Relaxed surfaces of MnCa4Si3 (I4/mcm)

Miller indices refer to the conventional cell with roughly a = 7.1 Å, c = 15.5 Å. A slab's termination, or an adsorbate's site, needn't be the most stable one. Unless it was free, the lattice is the bulk crystal's, which may come from another functional.

A (112) slab (48 Ca, 12 Mn and 36 Si atoms), relaxed in r2SCAN with the first 36 atoms held:
96
Lattice="13.6848 0 0 1.1597 13.561 0 0 0 27.6346" pbc="T T F"
Mn 11.798 1.958 11.693
Mn 1.834 5.407 11.726
Mn 5.536 8.738 11.693
Mn 9.256 12.188 11.726
Ca 5.189 5.434 12.307
Ca 12.612 12.214 12.307
Ca 6.434 1.427 12.626
Ca 9.103 3.851 12.63
Ca 13.856 8.208 12.626
Ca 2.841 10.631 12.63
Si 9.446 0.788 12.796
Si 3.184 7.568 12.796
Ca 0.941 2.614 13.493
Ca 8.363 9.394 13.493
Si 4.015 2.98 13.82
Si 11.821 3.859 13.815
Si 13.608 5.508 13.836
Si 7.727 6.37 13.82
Si 11.438 9.76 13.82
Si 5.558 10.64 13.815
Si 7.345 12.288 13.836
Si 1.464 13.151 13.82
Ca 10.798 6.742 14.142
Ca 4.535 13.523 14.142
Si 8.553 1.764 14.835
Si 2.291 8.544 14.835
Ca 11.572 1.156 15.001
Ca 2.645 5.493 15.013
Ca 5.309 7.936 15.001
Ca 10.067 12.274 15.013
Ca 6.57 3.907 15.332
Ca 13.992 10.688 15.332
Mn 6.204 0.554 15.909
Mn 9.924 4.004 15.941
Mn 13.626 7.335 15.909
Mn 3.662 10.784 15.941
Ca 3.468 0.136 8.079
Ca 10.891 6.916 8.079
Mn 7.672 6.59 8.29
Mn 1.41 13.37 8.29
Ca 11.987 2.8 8.396
Ca 5.725 9.58 8.396
Si 1.241 2.093 8.548
Ca 1.12 5.123 8.465
Si 8.663 8.874 8.548
Ca 8.542 11.904 8.465
Ca 6.291 3.85 9.01
Ca 13.714 10.631 9.01
Si 9.322 4.579 9.291
Si 3.059 11.359 9.291
Si 5.922 0.882 9.614
Si 13.345 7.662 9.614
Si 11.75 0.159 9.662
Si 5.488 6.939 9.662
Ca 8.938 1.384 9.829
Si 3.709 5.348 9.757
Ca 2.676 8.164 9.829
Si 11.131 12.128 9.757
Si 0.388 3.112 10.605
Si 7.81 9.893 10.605
Ca 3.449 2.585 10.721
Ca 10.871 9.365 10.721
Ca 0.846 0.15 11.008
Ca 8.269 6.93 11.008
Ca 12.132 5.31 11.072
Ca 5.87 12.09 11.072
Ca 13.276 4.017 16.573
Ca 7.013 10.797 16.573
Ca 0.893 0.052 16.65
Ca 8.315 6.833 16.65
Ca 3.557 2.431 16.917
Ca 10.98 9.212 16.917
Si 11.234 6.115 17.03
Si 4.971 12.896 17.03
Ca 9.06 1.19 17.801
Ca 2.797 7.97 17.801
Si 6.329 2.447 17.866
Si 13.751 9.227 17.866
Si 8.063 4.063 18.008
Si 2.044 5.022 18.023
Si 1.801 10.844 18.008
Si 9.466 11.803 18.023
Si 12.31 1.32 18.332
Si 6.048 8.101 18.332
Ca 5.06 5.144 18.619
Ca 12.482 11.924 18.619
Si 2.85 0.272 19.071
Si 10.272 7.052 19.071
Ca 10.736 4.077 19.232
Ca 13.295 6.69 19.171
Ca 4.473 10.858 19.232
Ca 7.032 13.471 19.171
Mn 7.897 6.246 19.364
Mn 1.635 13.027 19.364
Ca 1.098 2.653 19.559
Ca 8.52 9.433 19.559

A (112) slab (48 Ca, 12 Mn and 36 Si atoms), relaxed in r2SCAN with the first 32 atoms held:
96
Lattice="13.6848 0 0 1.1597 13.561 0 0 0 27.0897" pbc="T T F"
Mn 8.031 5.931 11.726
Mn 1.769 12.712 11.726
Mn 4.329 2.6 11.758
Mn 11.752 9.381 11.758
Ca 7.685 2.627 12.339
Ca 1.422 9.407 12.339
Ca 11.598 1.044 12.662
Ca 2.667 5.401 12.658
Ca 5.336 7.824 12.662
Ca 10.089 12.181 12.658
Si 5.679 4.761 12.828
Si 13.101 11.542 12.828
Ca 10.858 6.587 13.525
Ca 4.596 13.368 13.525
Si 0.631 1.052 13.848
Si 8.053 7.833 13.848
Si 6.511 0.173 13.852
Si 2.418 2.701 13.868
Si 10.222 3.563 13.852
Si 13.933 6.953 13.852
Si 9.84 9.481 13.868
Si 3.959 10.344 13.852
Ca 13.293 3.935 14.174
Ca 7.03 10.716 14.174
Si 4.786 5.737 14.867
Si 12.208 12.518 14.867
Ca 5.14 2.686 15.045
Ca 7.804 5.129 15.033
Ca 12.562 9.467 15.045
Ca 1.542 11.91 15.033
Ca 9.065 1.1 15.364
Ca 2.803 7.881 15.364
Mn 9.932 4.15 7.931
Mn 3.669 10.93 7.931
Ca 13.201 3.807 8.05
Ca 6.939 10.588 8.05
Mn 6.239 0.26 8.243
Mn 13.662 7.04 8.243
Ca 3.471 2.466 8.422
Ca 10.893 9.247 8.422
Ca 0.792 0.065 8.495
Ca 8.215 6.846 8.495
Si 11.282 6.184 8.575
Si 5.02 12.965 8.575
Ca 9.131 1.261 8.991
Ca 2.869 8.042 8.991
Si 1.899 5.171 9.384
Si 9.322 11.952 9.384
Si 6.204 2.474 9.591
Si 13.626 9.255 9.591
Si 12.076 1.558 9.678
Si 8 4.116 9.651
Si 5.814 8.338 9.678
Si 1.738 10.896 9.651
Ca 5.177 5.331 9.881
Ca 12.6 12.111 9.881
Si 2.969 0.41 10.641
Si 10.391 7.19 10.641
Ca 10.737 4.079 10.918
Ca 4.475 10.859 10.918
Ca 13.355 6.515 11.022
Ca 7.093 13.296 11.022
Ca 0.955 2.545 11.116
Ca 8.377 9.326 11.116
Mn 2.504 4.514 15.943
Mn 9.926 11.295 15.943
Mn 12.435 1.128 15.955
Mn 6.173 7.909 15.955
Ca 2.079 1.236 16.581
Ca 9.501 8.016 16.581
Si 13.772 3.383 17.049
Ca 10.77 3.941 16.98
Ca 13.494 6.42 16.985
Si 7.509 10.163 17.049
Ca 4.507 10.722 16.98
Ca 7.232 13.2 16.985
Ca 5.32 5.139 17.816
Ca 12.743 11.92 17.816
Si 10.582 1.171 17.883
Si 2.59 6.365 17.857
Si 4.319 7.952 17.883
Si 10.012 13.146 17.857
Si 4.598 2.152 18.08
Si 8.365 5.586 18.079
Si 12.02 8.933 18.08
Si 2.102 12.366 18.079
Ca 7.809 2.447 18.643
Ca 1.547 9.228 18.643
Si 12.945 4.281 19.103
Si 6.682 11.061 19.103
Ca 13.152 1.327 19.197
Ca 2.196 3.836 19.191
Ca 6.889 8.107 19.197
Ca 9.618 10.617 19.191
Ca 10.929 6.465 19.522
Ca 4.667 13.245 19.522

A (102) slab (64 Ca, 16 Mn and 48 Si atoms), relaxed in r2SCAN with the first 64 atoms held:
128
Lattice="14.1454 0 0 -7.0719 21.0682 0 0 0 24.1551" pbc="T T F"
Si -2.662 9.957 10.135
Si 4.41 9.957 10.135
Si -4.409 20.489 10.137
Si 2.664 20.489 10.137
Ca 2.269 2.479 10.217
Ca 9.342 2.479 10.217
Ca -2.267 13.014 10.223
Ca 4.805 13.014 10.223
Ca -1.268 7.375 10.566
Ca 5.804 7.375 10.566
Ca -5.805 17.903 10.564
Ca 1.268 17.903 10.564
Mn 0.033 0.003 10.756
Mn 7.106 0.003 10.756
Si 3.537 5.268 10.764
Si 10.609 5.268 10.764
Mn -0.033 10.527 10.765
Mn 7.04 10.527 10.765
Si -3.536 15.802 10.764
Si 3.537 15.802 10.764
Ca 5.803 3.148 10.965
Ca 12.876 3.148 10.965
Ca 1.268 13.688 10.966
Ca 8.341 13.688 10.966
Ca 2.269 8.062 11.298
Ca 9.342 8.062 11.298
Ca -2.266 18.595 11.292
Ca 4.807 18.595 11.292
Si 4.39 0.581 11.395
Si 11.462 0.581 11.395
Si 2.683 11.118 11.392
Si 9.756 11.118 11.392
Si 0.874 1.845 12.76
Si 7.946 1.845 12.76
Ca 1.269 4.903 12.848
Ca 8.341 4.903 12.848
Si -0.873 12.378 12.762
Si 6.2 12.378 12.762
Ca -1.267 15.435 12.842
Ca 5.806 15.435 12.842
Ca -2.269 9.792 13.189
Ca 4.804 9.792 13.189
Ca -4.804 20.332 13.192
Ca 2.268 20.332 13.192
Mn 3.503 2.416 13.39
Mn 10.576 2.416 13.39
Si 0 7.691 13.389
Si 7.073 7.691 13.389
Mn -3.503 12.96 13.381
Mn 3.57 12.96 13.381
Si 0.001 18.225 13.389
Si 7.073 18.225 13.389
Ca 4.804 5.577 13.591
Ca 11.876 5.577 13.591
Ca -4.806 16.105 13.59
Ca 2.267 16.105 13.59
Ca 1.27 10.484 13.917
Ca 8.343 10.484 13.917
Ca -1.267 21.019 13.923
Ca 5.806 21.019 13.923
Si -0.853 3.007 14.017
Si 6.219 3.007 14.017
Si 0.854 13.537 14.02
Si 7.926 13.537 14.02
Si -1.055 7.519 7.622
Si 6.018 7.519 7.622
Ca -1.106 10.505 7.582
Ca 5.967 10.505 7.582
Si -6.013 18.057 7.616
Si 1.06 18.057 7.616
Ca -5.965 21.039 7.578
Ca 1.108 21.039 7.578
Ca 4.912 4.834 7.927
Ca 11.985 4.834 7.927
Ca -4.909 15.372 7.927
Ca 2.163 15.372 7.927
Si -0.016 2.731 8.275
Si 7.057 2.731 8.275
Si 0.015 13.268 8.276
Si 7.088 13.268 8.276
Ca 4.88 0.688 8.423
Ca 11.952 0.688 8.423
Mn 3.638 8.135 8.429
Mn 10.711 8.135 8.429
Ca 2.192 11.227 8.423
Ca 9.265 11.227 8.423
Mn -3.639 18.659 8.434
Mn 3.434 18.659 8.434
Ca 1.231 5.604 8.486
Ca 8.303 5.604 8.486
Ca -1.232 16.142 8.482
Ca 5.84 16.142 8.482
Si 0.87 8.612 8.704
Si 7.943 8.612 8.704
Si -0.864 19.148 8.711
Si 6.209 19.148 8.711
Si 2.649 4.338 15.472
Si 9.721 4.338 15.472
Si -2.64 14.873 15.483
Si 4.432 14.873 15.483
Ca 2.299 7.364 15.633
Ca 9.371 7.364 15.633
Ca -2.3 17.903 15.625
Ca 4.772 17.903 15.625
Ca 1.339 1.706 15.744
Ca 8.412 1.706 15.744
Mn -0.101 4.815 15.734
Mn 6.972 4.815 15.734
Ca -1.339 12.236 15.744
Ca 5.733 12.236 15.744
Mn 0.108 15.339 15.738
Mn 7.181 15.339 15.738
Si 3.544 10.218 15.882
Si 10.617 10.218 15.882
Si -3.543 20.753 15.884
Si 3.53 20.753 15.884
Ca -1.38 8.129 16.213
Ca 5.693 8.129 16.213
Ca -5.688 18.667 16.211
Ca 1.385 18.667 16.211
Si 4.582 5.425 16.517
Si 11.655 5.425 16.517
Si -4.575 15.964 16.512
Si 2.498 15.964 16.512
Ca 4.645 2.433 16.564
Ca 11.718 2.433 16.564
Ca 2.43 12.969 16.562
Ca 9.502 12.969 16.562

A (213) slab (32 Ca, 8 Mn and 24 Si atoms, net moment 1.9 μB), relaxed in r2SCAN with the first 31 atoms held:
64
Lattice="9.2298 0 0 2.654 15.6234 0 0 0 27.1882" pbc="T T F"
Ca 9.631 9.501 11.54
Si 3.162 13.969 11.563
Ca 7.92 0.848 11.918
Si 7.131 11.281 11.861
Si 7.76 15.208 11.928
Ca 3.269 4.174 11.961
Ca 8.671 6.003 12.14
Mn 6.431 8.547 12.254
Ca 4.208 11.15 12.345
Ca 2.291 0.682 12.546
Ca 9.62 12.971 12.521
Si 5.107 1.931 12.565
Si 5.746 5.893 12.613
Si 9.71 3.186 12.919
Ca 3.235 7.656 12.935
Mn 6.417 13.444 13.577
Ca 6.922 3.558 14.253
Si 9.683 8.026 14.275
Si 4.421 5.337 14.574
Si 5.051 9.265 14.64
Ca 7.865 10.528 14.63
Ca 3.214 13.854 14.673
Ca 5.962 0.06 14.853
Mn 3.721 2.603 14.967
Ca 1.499 5.206 15.058
Ca 6.91 7.027 15.234
Ca 2.236 10.362 15.258
Si 5.051 11.611 15.278
Si 5.69 15.573 15.325
Ca 0.525 1.712 15.648
Si 9.655 12.866 15.632
Ca 5.949 3.847 7.704
Si 3.221 4.32 8.992
Ca 1.326 6.849 9.001
Si 7.072 1.543 9.164
Ca 6.184 10.074 9.291
Si 7.721 5.475 9.36
Ca 2.137 11.951 9.45
Ca 4.244 1.593 9.645
Ca 9.614 3.213 9.616
Ca 4.979 6.663 9.773
Mn 9.078 14.669 9.804
Si 8.428 12.087 9.861
Si 7.752 7.763 10.018
Si 3.253 9.211 10.206
Ca 5.891 13.536 10.341
Mn 6.391 3.737 10.9
Mn 3.755 7.5 16.294
Ca 6.895 13.313 16.877
Si 7.261 2.036 17.29
Si 2.364 3.351 17.418
Ca 5.169 4.583 17.449
Mn 3.682 12.152 17.399
Si 4.334 14.918 17.392
Ca 9.757 8.029 17.55
Ca 5.895 9.642 17.554
Ca 10.545 14.719 17.795
Ca 4.191 1.085 17.95
Si 2.38 5.716 17.907
Si 3.066 9.659 17.992
Si 6.869 6.954 18.222
Ca 8.783 4.585 18.319
Mn 0.776 1.555 18.405
Ca 4.155 7.399 19.521

A (103) slab (32 Ca, 8 Mn and 24 Si atoms, net moment 0.4 μB), relaxed in r2SCAN with the first 29 atoms held:
64
Lattice="7.1444 0 0 -3.5722 13.1334 0 0 0 31.6733" pbc="T T F"
Si 0.859 11.521 12.194
Ca 4.852 7.708 12.266
Mn 3.57 10.802 12.713
Ca 5.856 0.813 13.121
Si -0.853 10.126 13.213
Ca 2.289 0.008 13.713
Si 3.574 2.838 13.741
Ca 2.289 5.667 13.769
Si 2.72 8.682 14.269
Ca -1.288 4.862 14.361
Mn -0.002 8.007 14.769
Ca 1.28 11.101 15.216
Si 4.431 7.288 15.288
Ca 1.286 2.804 15.848
Ca -2.286 10.291 15.804
Si 3.574 13.114 15.826
Ca 4.852 1.994 16.435
Si 0.859 5.807 16.363
Mn 3.57 5.088 16.882
Ca 2.284 8.233 17.29
Si -0.853 4.413 17.382
Ca -1.283 7.428 17.882
Si 0.002 10.258 17.91
Ca -1.283 13.087 17.938
Si 2.72 2.969 18.438
Ca 2.284 12.282 18.53
Mn -0.002 2.294 18.938
Ca 1.28 5.387 19.385
Si 4.431 1.575 19.457
Ca 4.848 1.463 7.566
Ca 1.267 0.542 8.211
Si 4.607 4.249 8.233
Ca -1.418 6.801 8.897
Si 2.728 2.898 9.012
Mn -0.132 3.588 9.057
Ca 2.344 5.918 9.309
Ca 2.341 11.413 9.561
Si 3.59 8.678 9.762
Si 6.271 1.317 10.157
Ca -1.341 10.607 10.247
Mn 3.562 0.585 10.593
Ca 4.778 3.737 11.148
Si -2.73 13.028 11.114
Si 0.047 5.664 11.378
Ca 1.339 2.882 11.669
Ca 1.287 8.523 11.669
Ca 4.84 4.573 19.968
Ca -2.209 10.263 20.039
Si 3.569 7.465 20.315
Si 0.804 0.081 20.507
Ca 1.165 9.412 20.526
Mn 0.076 12.814 21.305
Ca 2.243 2.5 21.475
Si 2.693 11.784 21.53
Si 0.011 4.475 21.801
Ca 5.936 1.791 22.158
Ca -1.29 7.055 22.37
Mn 3.416 9.425 22.573
Ca 2.14 6.186 22.792
Si -0.963 9.966 22.797
Si 0.987 8.748 23.416
Ca -2.289 12.476 23.471
Si 3.577 0.995 23.582
Ca 1.159 11.59 24.108
